Relaxed structures from a DFT study of Sb on Cu's site at the 1/2⟨110⟩ edge dislocation in Cu (Fm-3m)

They can include metastable forms and reference structures, such as a clean host or a free molecule. Learned potentials proposed many of the starting structures, and made any amorphous part.

The defect in the dipole's cell (Cu743Sb), relaxed in PBEsol with the first 502 atoms held:
744
Lattice="39.2928 0 0 0.0652 24.6673 2.1821 0 0 8.7284" pbc="T T T"
Cu 5.089 1.185 0.643
Cu 7.713 1.241 0.63
Cu 12.999 1.242 0.629
Cu 15.63 1.194 0.639
Cu 10.354 1.254 0.627
Cu 18.799 7.198 0.646
Cu 33.928 0.782 0.716
Cu 36.534 0.855 0.705
Cu 39.145 0.963 0.687
Cu 2.47 1.083 0.664
Cu 4.413 7.314 0.707
Cu 16.393 7.328 0.745
Cu 6.801 7.376 0.841
Cu 14.007 7.36 0.882
Cu 9.194 7.347 0.952
Cu 11.606 7.337 0.968
Cu 11.69 3.262 1.247
Cu 1.09 3.043 1.344
Cu 3.714 3.163 1.313
Cu 6.355 3.248 1.277
Cu 14.358 3.248 1.267
Cu 17.007 3.177 1.303
Cu 9.016 3.266 1.251
Cu 25.071 9.005 1.345
Cu 27.552 8.967 1.328
Cu 30.038 8.955 1.322
Cu 32.524 8.962 1.328
Cu 35.009 8.998 1.342
Cu 32.599 2.797 1.386
Cu 35.184 2.846 1.381
Cu 37.776 2.931 1.367
Cu 22.6 9.085 1.366
Cu 37.483 9.075 1.36
Cu 0.648 9.191 1.385
Cu 20.147 9.207 1.397
Cu 3.089 9.328 1.43
Cu 17.708 9.346 1.448
Cu 34.923 15.206 1.37
Cu 37.361 15.303 1.44
Cu 5.526 9.432 1.498
Cu 15.269 9.433 1.52
Cu 0.508 15.44 1.487
Cu 2.964 15.559 1.514
Cu 5.437 15.64 1.531
Cu 7.921 15.679 1.546
Cu 12.893 15.679 1.548
Cu 10.399 9.442 1.607
Cu 12.832 9.444 1.587
Cu 7.966 9.455 1.571
Cu 10.407 15.689 1.554
Cu 10.356 5.27 1.825
Cu 13.034 5.269 1.841
Cu 4.961 5.233 1.935
Cu 15.742 5.24 1.909
Cu 7.671 5.276 1.856
Cu 21.044 5.02 2.031
Cu 38.989 5.01 2.039
Cu 2.3 5.124 2.001
Cu 18.425 5.138 1.986
Cu 28.745 4.833 2.072
Cu 31.298 4.831 2.073
Cu 23.625 4.925 2.056
Cu 26.189 4.862 2.068
Cu 33.853 4.858 2.071
Cu 36.414 4.918 2.061
Cu 31.277 11.031 2.054
Cu 33.744 11.046 2.075
Cu 36.209 11.102 2.103
Cu 38.665 11.208 2.132
Cu 1.818 11.341 2.164
Cu 4.266 11.46 2.203
Cu 6.72 11.522 2.248
Cu 16.533 11.468 2.212
Cu 36.041 17.319 2.158
Cu 38.456 17.451 2.243
Cu 35.344 23.451 2.234
Cu 37.963 23.549 2.213
Cu 1.288 23.669 2.191
Cu 3.9 23.779 2.171
Cu 6.506 23.856 2.16
Cu 9.114 23.892 2.158
Cu 11.727 23.894 2.159
Cu 14.338 23.862 2.16
Cu 9.175 11.532 2.286
Cu 11.625 11.528 2.291
Cu 14.078 11.518 2.26
Cu 1.626 17.575 2.27
Cu 4.123 17.67 2.273
Cu 6.636 17.729 2.274
Cu 14.188 17.732 2.275
Cu 9.154 17.755 2.276
Cu 11.671 17.755 2.277
Cu 3.779 1.138 2.835
Cu 6.399 1.22 2.817
Cu 14.316 1.224 2.814
Cu 9.031 1.251 2.81
Cu 11.678 1.251 2.809
Cu 24.998 6.94 2.784
Cu 27.512 6.899 2.781
Cu 30.03 6.886 2.78
Cu 32.547 6.896 2.782
Cu 35.064 6.934 2.784
Cu 22.495 7.017 2.787
Cu 37.572 7.008 2.784
Cu 0.765 7.115 2.794
Cu 20.02 7.13 2.805
Cu 3.209 7.248 2.841
Cu 34.956 13.138 2.828
Cu 35.231 0.814 2.894
Cu 37.838 0.906 2.879
Cu 1.16 1.023 2.858
Cu 17.591 7.269 2.869
Cu 37.408 13.226 2.871
Cu 0.561 13.357 2.907
Cu 3.01 13.484 2.937
Cu 5.608 7.36 2.953
Cu 15.2 7.36 2.996
Cu 5.47 13.57 2.965
Cu 7.936 13.607 2.993
Cu 10.403 13.612 3.007
Cu 12.869 13.604 2.997
Cu 15.334 13.572 2.97
Cu 0.148 19.567 3.039
Cu 2.738 19.674 3.008
Cu 5.306 19.753 2.991
Cu 7.864 19.8 2.985
Cu 10.417 19.815 2.985
Cu 12.971 19.803 2.987
Cu 12.81 7.347 3.118
Cu 7.995 7.365 3.088
Cu 36.807 19.45 3.092
Cu 10.399 7.336 3.155
Cu 7.683 3.263 3.444
Cu 10.353 3.264 3.428
Cu 13.026 3.259 3.437
Cu 39.077 2.984 3.539
Cu 2.4 3.104 3.512
Cu 18.324 3.12 3.504
Cu 5.032 3.214 3.477
Cu 15.685 3.222 3.467
Cu 23.833 9.04 3.537
Cu 26.311 8.982 3.518
Cu 28.795 8.958 3.506
Cu 31.281 8.956 3.506
Cu 33.767 8.975 3.517
Cu 36.248 9.031 3.533
Cu 31.308 2.786 3.568
Cu 33.891 2.817 3.567
Cu 36.479 2.884 3.558
Cu 21.371 9.142 3.562
Cu 38.715 9.129 3.553
Cu 1.87 9.259 3.587
Cu 18.926 9.278 3.602
Cu 4.307 9.389 3.643
Cu 36.143 15.245 3.589
Cu 38.58 15.371 3.648
Cu 14.05 9.445 3.74
Cu 16.489 9.4 3.664
Cu 6.747 9.452 3.719
Cu 1.733 15.503 3.684
Cu 4.199 15.605 3.705
Cu 6.678 15.664 3.721
Cu 9.164 15.687 3.733
Cu 11.65 15.686 3.735
Cu 14.135 15.665 3.723
Cu 38.032 21.527 3.731
Cu 1.356 21.648 3.703
Cu 3.956 21.751 3.683
Cu 6.545 21.821 3.673
Cu 14.296 21.827 3.674
Cu 9.128 21.856 3.671
Cu 11.711 21.858 3.672
Cu 9.183 9.448 3.778
Cu 11.615 9.441 3.786
Cu 35.399 21.422 3.766
Cu 9.018 5.274 4.016
Cu 11.693 5.269 4.009
Cu 17.093 5.196 4.133
Cu 6.315 5.265 4.074
Cu 14.385 5.262 4.051
Cu 24.909 4.889 4.246
Cu 35.132 4.884 4.25
Cu 22.338 4.968 4.228
Cu 37.699 4.961 4.234
Cu 0.993 5.065 4.204
Cu 19.741 5.077 4.194
Cu 3.622 5.183 4.154
Cu 32.511 11.035 4.245
Cu 27.468 4.844 4.253
Cu 30.021 4.828 4.255
Cu 32.575 4.841 4.255
Cu 34.978 11.068 4.271
Cu 37.438 11.149 4.3
Cu 0.595 11.273 4.329
Cu 34.846 17.277 4.274
Cu 5.203 23.822 4.347
Cu 15.642 23.831 4.346
Cu 7.809 23.879 4.34
Cu 10.42 23.897 4.341
Cu 13.033 23.882 4.341
Cu 3.041 11.406 4.365
Cu 17.758 11.419 4.373
Cu 5.492 11.499 4.407
Cu 15.305 11.501 4.418
Cu 37.243 17.382 4.391
Cu 0.389 17.517 4.444
Cu 34.033 23.419 4.424
Cu 36.653 23.495 4.406
Cu 39.272 23.609 4.384
Cu 2.595 23.727 4.363
Cu 7.948 11.531 4.452
Cu 10.4 11.53 4.475
Cu 12.851 11.526 4.461
Cu 2.872 17.626 4.455
Cu 5.379 17.704 4.455
Cu 7.895 17.745 4.457
Cu 12.93 17.747 4.459
Cu 10.413 17.758 4.459
Cu 2.47 1.083 5.029
Cu 5.089 1.185 5.007
Cu 7.713 1.241 4.994
Cu 12.999 1.242 4.993
Cu 15.63 1.194 5.003
Cu 10.354 1.254 4.991
Cu 26.254 6.915 4.964
Cu 28.771 6.889 4.962
Cu 31.288 6.888 4.963
Cu 33.806 6.911 4.966
Cu 23.744 6.974 4.967
Cu 36.32 6.966 4.966
Cu 21.253 7.069 4.975
Cu 38.819 7.058 4.969
Cu 1.993 7.179 4.992
Cu 18.799 7.198 5.011
Cu 33.728 13.119 4.987
Cu 36.183 13.174 5.033
Cu 33.928 0.782 5.08
Cu 36.534 0.855 5.07
Cu 39.145 0.963 5.051
Cu 4.413 7.314 5.071
Cu 16.393 7.328 5.109
Cu 38.631 13.289 5.072
Cu 1.784 13.423 5.105
Cu 4.239 13.533 5.133
Cu 6.801 7.376 5.206
Cu 14.007 7.36 5.246
Cu 6.703 13.594 5.162
Cu 9.17 13.612 5.185
Cu 11.636 13.61 5.187
Cu 14.101 13.593 5.167
Cu 38.132 19.508 5.243
Cu 1.447 19.623 5.204
Cu 4.023 19.717 5.18
Cu 6.586 19.781 5.169
Cu 9.141 19.811 5.166
Cu 11.694 19.812 5.167
Cu 14.249 19.785 5.171
Cu 9.194 7.347 5.316
Cu 11.606 7.337 5.332
Cu 35.464 19.403 5.313
Cu 6.355 3.248 5.641
Cu 14.358 3.248 5.632
Cu 9.016 3.266 5.615
Cu 11.69 3.262 5.612
Cu 35.184 2.846 5.746
Cu 37.776 2.931 5.731
Cu 1.09 3.043 5.708
Cu 3.714 3.163 5.677
Cu 17.007 3.177 5.668
Cu 25.071 9.005 5.709
Cu 27.552 8.967 5.693
Cu 30.038 8.955 5.686
Cu 32.524 8.962 5.692
Cu 35.009 8.998 5.707
Cu 22.6 9.085 5.73
Cu 37.483 9.075 5.724
Cu 34.923 15.206 5.734
Cu 32.599 2.797 5.75
Cu 0.648 9.191 5.75
Cu 20.147 9.207 5.761
Cu 3.089 9.328 5.794
Cu 17.708 9.346 5.812
Cu 37.361 15.303 5.804
Cu 5.526 9.432 5.862
Cu 15.269 9.433 5.884
Cu 7.966 9.455 5.936
Cu 0.508 15.44 5.851
Cu 2.964 15.559 5.878
Cu 5.437 15.64 5.896
Cu 7.921 15.679 5.91
Cu 10.407 15.689 5.918
Cu 12.893 15.679 5.912
Cu 36.717 21.469 5.93
Cu 39.343 21.589 5.898
Cu 2.658 21.703 5.874
Cu 5.251 21.791 5.859
Cu 7.837 21.843 5.854
Cu 13.003 21.847 5.855
Cu 10.42 21.861 5.854
Cu 10.399 9.442 5.971
Cu 12.832 9.444 5.951
Cu 7.671 5.276 6.22
Cu 10.356 5.27 6.189
Cu 13.034 5.268 6.205
Cu 18.425 5.138 6.35
Cu 4.961 5.233 6.299
Cu 15.742 5.24 6.273
Cu 28.745 4.833 6.436
Cu 31.298 4.831 6.437
Cu 23.625 4.925 6.421
Cu 26.189 4.862 6.432
Cu 33.853 4.858 6.435
Cu 36.414 4.918 6.425
Cu 21.044 5.02 6.395
Cu 38.989 5.01 6.403
Cu 2.3 5.124 6.365
Cu 31.277 11.031 6.418
Cu 33.744 11.046 6.439
Cu 36.209 11.102 6.468
Cu 38.665 11.208 6.496
Cu 1.818 11.341 6.528
Cu 36.041 17.319 6.522
Cu 3.9 23.779 6.536
Cu 6.506 23.856 6.524
Cu 9.114 23.892 6.523
Cu 11.727 23.894 6.523
Cu 14.338 23.862 6.525
Cu 4.266 11.46 6.567
Cu 6.72 11.522 6.612
Cu 9.175 11.532 6.65
Cu 14.078 11.518 6.624
Cu 16.533 11.468 6.577
Cu 38.456 17.451 6.607
Cu 1.626 17.575 6.634
Cu 4.123 17.67 6.637
Cu 6.636 17.729 6.638
Cu 14.188 17.732 6.639
Cu 9.154 17.755 6.641
Cu 11.671 17.755 6.642
Cu 35.344 23.451 6.598
Cu 37.963 23.549 6.577
Cu 1.288 23.669 6.555
Cu 11.625 11.528 6.655
Cu 24.998 6.94 7.148
Cu 27.512 6.899 7.145
Cu 30.03 6.886 7.144
Cu 32.547 6.896 7.146
Cu 35.064 6.934 7.148
Cu 37.572 7.008 7.148
Cu 37.838 0.906 7.243
Cu 1.16 1.023 7.222
Cu 3.779 1.138 7.199
Cu 6.399 1.22 7.181
Cu 14.316 1.224 7.178
Cu 9.031 1.251 7.173
Cu 11.678 1.251 7.173
Cu 22.495 7.017 7.151
Cu 0.765 7.115 7.157
Cu 20.02 7.13 7.168
Cu 3.209 7.248 7.204
Cu 17.591 7.269 7.233
Cu 34.956 13.138 7.192
Cu 37.408 13.226 7.235
Cu 35.231 0.814 7.258
Cu 5.608 7.36 7.316
Cu 0.561 13.357 7.271
Cu 3.01 13.484 7.302
Cu 5.47 13.57 7.33
Cu 15.334 13.572 7.334
Cu 7.864 19.8 7.349
Cu 10.417 19.815 7.349
Cu 15.2 7.36 7.36
Cu 7.936 13.607 7.357
Cu 10.403 13.612 7.371
Cu 12.869 13.604 7.362
Cu 0.148 19.567 7.403
Cu 2.738 19.674 7.372
Cu 5.306 19.753 7.355
Cu 12.971 19.803 7.351
Cu 10.399 7.336 7.519
Cu 12.809 7.347 7.482
Cu 7.995 7.365 7.452
Cu 36.807 19.45 7.456
Cu 5.032 3.214 7.841
Cu 15.685 3.222 7.83
Cu 7.683 3.263 7.808
Cu 10.353 3.264 7.792
Cu 13.026 3.259 7.801
Cu 31.308 2.786 7.932
Cu 33.891 2.817 7.931
Cu 36.479 2.884 7.921
Cu 39.077 2.984 7.902
Cu 2.4 3.104 7.875
Cu 18.324 3.12 7.868
Cu 23.833 9.04 7.901
Cu 26.311 8.982 7.882
Cu 28.795 8.958 7.869
Cu 31.281 8.956 7.869
Cu 33.767 8.975 7.881
Cu 36.248 9.031 7.896
Cu 21.371 9.142 7.926
Cu 38.715 9.129 7.917
Cu 1.87 9.259 7.951
Cu 18.926 9.278 7.965
Cu 4.307 9.389 8.007
Cu 16.489 9.4 8.028
Cu 36.143 15.245 7.954
Cu 38.58 15.371 8.013
Cu 1.733 15.503 8.049
Cu 3.956 21.751 8.048
Cu 6.545 21.821 8.037
Cu 14.296 21.827 8.038
Cu 9.128 21.856 8.036
Cu 11.711 21.858 8.036
Cu 9.183 9.448 8.142
Cu 14.05 9.445 8.104
Cu 6.747 9.452 8.083
Cu 4.199 15.605 8.07
Cu 6.678 15.664 8.086
Cu 9.164 15.687 8.098
Cu 11.65 15.686 8.099
Cu 14.135 15.665 8.088
Cu 35.399 21.422 8.13
Cu 38.032 21.527 8.095
Cu 1.356 21.648 8.067
Cu 11.615 9.441 8.15
Cu 6.315 5.265 8.438
Cu 9.018 5.274 8.38
Cu 11.693 5.269 8.373
Cu 14.385 5.262 8.414
Cu 3.622 5.183 8.518
Cu 17.093 5.196 8.497
Cu 27.468 4.844 8.616
Cu 30.021 4.828 8.618
Cu 32.575 4.841 8.619
Cu 24.909 4.889 8.609
Cu 35.132 4.884 8.613
Cu 22.338 4.968 8.592
Cu 37.699 4.961 8.597
Cu 0.993 5.065 8.568
Cu 19.741 5.077 8.558
Cu 32.511 11.035 8.608
Cu 34.978 11.068 8.635
Cu 34.846 17.277 8.638
Cu 37.438 11.149 8.663
Cu 0.595 11.273 8.693
Cu 3.041 11.406 8.729
Cu 17.758 11.419 8.737
Cu 39.272 23.609 8.749
Cu 2.595 23.727 8.727
Cu 5.203 23.822 8.711
Cu 15.642 23.831 8.711
Cu 7.809 23.879 8.705
Cu 10.42 23.897 8.706
Cu 13.033 23.882 8.706
Cu 5.492 11.499 8.771
Cu 7.948 11.531 8.816
Cu 10.4 11.53 8.839
Cu 12.851 11.526 8.825
Cu 15.305 11.501 8.782
Cu 37.243 17.382 8.756
Cu 0.389 17.517 8.809
Cu 2.872 17.626 8.82
Cu 5.379 17.704 8.82
Cu 7.895 17.745 8.822
Cu 12.93 17.747 8.823
Cu 10.413 17.758 8.824
Cu 34.033 23.419 8.789
Cu 36.653 23.495 8.771
Cu 26.254 6.915 9.328
Cu 28.771 6.889 9.326
Cu 31.288 6.888 9.327
Cu 33.806 6.911 9.329
Cu 23.744 6.974 9.331
Cu 36.32 6.966 9.33
Cu 21.253 7.069 9.338
Cu 38.819 7.058 9.332
Cu 1.993 7.179 9.356
Cu 33.728 13.119 9.352
Cu 36.183 13.174 9.398
Cu 38.631 13.289 9.437
Cu 1.784 13.423 9.47
Cu 4.239 13.533 9.498
Cu 6.703 13.594 9.527
Cu 9.17 13.612 9.549
Cu 14.101 13.593 9.532
Cu 4.023 19.717 9.545
Cu 6.586 19.781 9.534
Cu 9.141 19.811 9.531
Cu 11.694 19.812 9.532
Cu 14.249 19.785 9.536
Cu 11.636 13.61 9.552
Cu 38.132 19.508 9.608
Cu 1.447 19.623 9.568
Cu 35.464 19.403 9.677
Cu 2.658 21.703 10.239
Cu 5.251 21.791 10.224
Cu 7.837 21.843 10.218
Cu 13.003 21.847 10.22
Cu 10.42 21.861 10.219
Cu 36.717 21.469 10.295
Cu 39.343 21.589 10.263
Cu 26.097 0.796 0.705
Cu 28.72 0.769 0.718
Cu 31.328 0.758 0.72
Cu 23.488 0.87 0.693
Cu 20.866 0.985 0.682
Cu 18.248 1.101 0.66
Cu 19.636 3.061 1.338
Cu 27.432 2.805 1.382
Cu 30.019 2.789 1.386
Cu 22.251 2.943 1.36
Cu 24.846 2.855 1.375
Cu 25.178 15.182 1.364
Cu 22.729 15.276 1.432
Cu 20.293 15.444 1.478
Cu 15.373 15.642 1.53
Cu 17.842 15.566 1.506
Cu 28.848 17.306 1.912
Cu 31.261 17.291 1.925
Cu 26.447 17.264 2.005
Cu 33.654 17.265 2.025
Cu 28.81 11.035 2.053
Cu 23.883 11.102 2.109
Cu 26.347 11.05 2.076
Cu 21.427 11.214 2.137
Cu 18.981 11.356 2.17
Cu 24.019 17.231 2.169
Cu 21.621 17.449 2.236
Cu 32.728 23.405 2.25
Cu 24.807 23.467 2.215
Cu 22.158 23.586 2.209
Cu 19.548 23.69 2.189
Cu 16.942 23.793 2.171
Cu 19.174 17.585 2.262
Cu 16.688 17.676 2.269
Cu 27.474 23.442 2.25
Cu 30.102 23.407 2.255
Cu 16.937 1.153 2.832
Cu 25.142 13.135 2.829
Cu 27.596 13.122 2.781
Cu 30.048 13.112 2.763
Cu 32.5 13.11 2.784
Cu 24.793 0.819 2.879
Cu 27.401 0.767 2.889
Cu 30.023 0.757 2.902
Cu 32.631 0.766 2.902
Cu 22.183 0.916 2.866
Cu 19.559 1.041 2.854
Cu 22.688 13.219 2.873
Cu 20.243 13.366 2.904
Cu 17.793 13.493 2.936
Cu 20.656 19.582 3.035
Cu 18.081 19.686 3.006
Cu 15.523 19.761 2.992
Cu 23.259 19.447 3.153
Cu 28.801 19.38 3.247
Cu 31.438 19.366 3.225
Cu 34.119 19.373 3.169
Cu 26.185 19.389 3.288
Cu 23.551 2.891 3.55
Cu 20.948 2.996 3.531
Cu 26.396 15.2 3.508
Cu 28.835 15.201 3.453
Cu 31.267 15.192 3.459
Cu 33.704 15.187 3.514
Cu 26.139 2.821 3.56
Cu 28.723 2.788 3.564
Cu 23.954 15.224 3.598
Cu 21.517 15.369 3.642
Cu 19.073 15.513 3.675
Cu 16.611 15.61 3.701
Cu 22.074 21.549 3.731
Cu 19.465 21.667 3.702
Cu 16.877 21.763 3.684
Cu 24.754 21.425 3.755
Cu 27.474 21.414 3.818
Cu 30.117 21.392 3.819
Cu 32.76 21.38 3.802
Cu 27.644 17.299 4.123
Cu 30.058 17.301 4.089
Cu 32.461 17.275 4.149
Cu 27.579 11.041 4.243
Cu 30.045 11.029 4.231
Cu 25.114 11.073 4.275
Cu 22.653 11.154 4.305
Cu 20.203 11.285 4.334
Cu 25.242 17.284 4.251
Cu 22.84 17.367 4.39
Cu 20.409 17.525 4.436
Cu 17.936 17.635 4.447
Cu 26.124 23.424 4.4
Cu 28.784 23.414 4.438
Cu 31.417 23.402 4.438
Cu 23.492 23.503 4.381
Cu 20.857 23.629 4.381
Cu 18.245 23.745 4.363
Cu 15.439 17.708 4.454
Cu 28.826 13.11 4.948
Cu 20.875 0.975 5.042
Cu 18.25 1.099 5.024
Cu 26.371 13.125 4.984
Cu 31.275 13.109 4.951
Cu 23.914 13.171 5.037
Cu 26.097 0.789 5.069
Cu 28.706 0.753 5.075
Cu 31.324 0.754 5.084
Cu 23.489 0.866 5.057
Cu 21.463 13.291 5.07
Cu 19.018 13.435 5.102
Cu 16.563 13.538 5.135
Cu 21.955 19.515 5.238
Cu 19.365 19.636 5.199
Cu 16.8 19.728 5.179
Cu 24.687 19.407 5.329
Cu 27.474 19.376 5.424
Cu 30.114 19.372 5.419
Cu 32.773 19.364 5.385
Cu 27.624 15.191 5.65
Cu 30.054 15.197 5.631
Cu 27.432 2.803 5.744
Cu 30.015 2.784 5.748
Cu 22.251 2.943 5.723
Cu 24.846 2.855 5.738
Cu 19.639 3.057 5.7
Cu 25.178 15.203 5.73
Cu 32.485 15.186 5.664
Cu 22.733 15.293 5.802
Cu 20.297 15.448 5.842
Cu 15.373 15.642 5.894
Cu 17.842 15.565 5.87
Cu 26.094 21.393 5.934
Cu 23.413 21.475 5.896
Cu 20.772 21.605 5.891
Cu 18.171 21.718 5.875
Cu 15.585 21.8 5.86
Cu 28.783 21.393 5.997
Cu 31.436 21.382 5.996
Cu 34.083 21.393 5.968
Cu 26.45 17.263 6.345
Cu 28.852 17.301 6.273
Cu 31.262 17.291 6.29
Cu 26.347 11.05 6.438
Cu 28.812 11.031 6.417
Cu 33.655 17.265 6.389
Cu 23.882 11.104 6.472
Cu 21.426 11.214 6.5
Cu 18.98 11.354 6.534
Cu 24.051 17.306 6.493
Cu 16.943 23.793 6.536
Cu 21.635 17.453 6.597
Cu 19.176 17.582 6.624
Cu 16.69 17.676 6.632
Cu 27.438 23.405 6.595
Cu 30.093 23.399 6.62
Cu 32.727 23.404 6.616
Cu 24.808 23.463 6.568
Cu 22.182 23.561 6.559
Cu 19.555 23.686 6.553
Cu 27.602 13.11 7.142
Cu 30.051 13.11 7.127
Cu 32.501 13.11 7.148
Cu 24.793 0.83 7.246
Cu 22.179 0.924 7.233
Cu 19.561 1.039 7.216
Cu 16.94 1.152 7.195
Cu 25.143 13.132 7.191
Cu 22.685 13.218 7.235
Cu 27.404 0.775 7.255
Cu 30.017 0.751 7.262
Cu 32.628 0.764 7.265
Cu 20.239 13.362 7.266
Cu 17.792 13.493 7.3
Cu 23.246 19.45 7.393
Cu 20.653 19.577 7.392
Cu 18.081 19.684 7.368
Cu 15.523 19.761 7.356
Cu 26.12 19.373 7.493
Cu 34.119 19.373 7.533
Cu 28.789 19.375 7.6
Cu 31.437 19.366 7.587
Cu 28.841 15.198 7.816
Cu 31.269 15.192 7.824
Cu 26.14 2.826 7.925
Cu 28.725 2.792 7.929
Cu 23.55 2.896 7.915
Cu 20.946 2.999 7.896
Cu 23.951 15.217 7.945
Cu 26.411 15.171 7.862
Cu 33.704 15.187 7.879
Cu 21.51 15.36 8.003
Cu 19.07 15.511 8.039
Cu 16.876 21.762 8.047
Cu 16.609 15.61 8.065
Cu 27.44 21.394 8.148
Cu 22.081 21.547 8.073
Cu 24.746 21.47 8.058
Cu 19.47 21.664 8.064
Cu 30.106 21.386 8.179
Cu 32.76 21.38 8.166
Cu 27.647 17.295 8.481
Cu 30.057 17.303 8.452
Cu 32.461 17.276 8.513
Cu 27.58 11.038 8.607
Cu 30.044 11.031 8.597
Cu 25.114 11.068 8.638
Cu 25.258 17.193 8.58
Cu 22.653 11.15 8.668
Cu 20.203 11.283 8.698
Cu 22.83 17.345 8.731
Cu 20.865 23.627 8.739
Cu 18.248 23.743 8.725
Cu 20.408 17.522 8.797
Cu 17.936 17.634 8.812
Cu 15.439 17.708 8.817
Cu 26.127 23.435 8.776
Cu 28.765 23.402 8.789
Cu 31.411 23.397 8.8
Cu 23.489 23.517 8.754
Cu 26.372 13.115 9.348
Cu 28.823 13.116 9.313
Cu 31.274 13.11 9.316
Cu 23.914 13.16 9.398
Cu 21.461 13.285 9.434
Cu 19.017 13.433 9.466
Cu 16.563 13.539 9.499
Cu 16.799 19.727 9.543
Cu 21.911 19.515 9.59
Cu 19.357 19.636 9.563
Sb 24.73 19.422 9.721
Cu 32.773 19.364 9.749
Cu 27.526 19.382 9.787
Cu 30.12 19.374 9.782
Cu 27.617 15.199 10.016
Cu 30.051 15.2 9.996
Cu 32.484 15.186 10.028
Cu 18.169 21.719 10.237
Cu 15.584 21.8 10.225
Cu 34.083 21.393 10.332
Cu 23.346 21.542 10.301
Cu 20.763 21.612 10.259
Cu 28.796 21.407 10.362
Cu 31.437 21.383 10.358
Cu 26.189 21.47 10.365
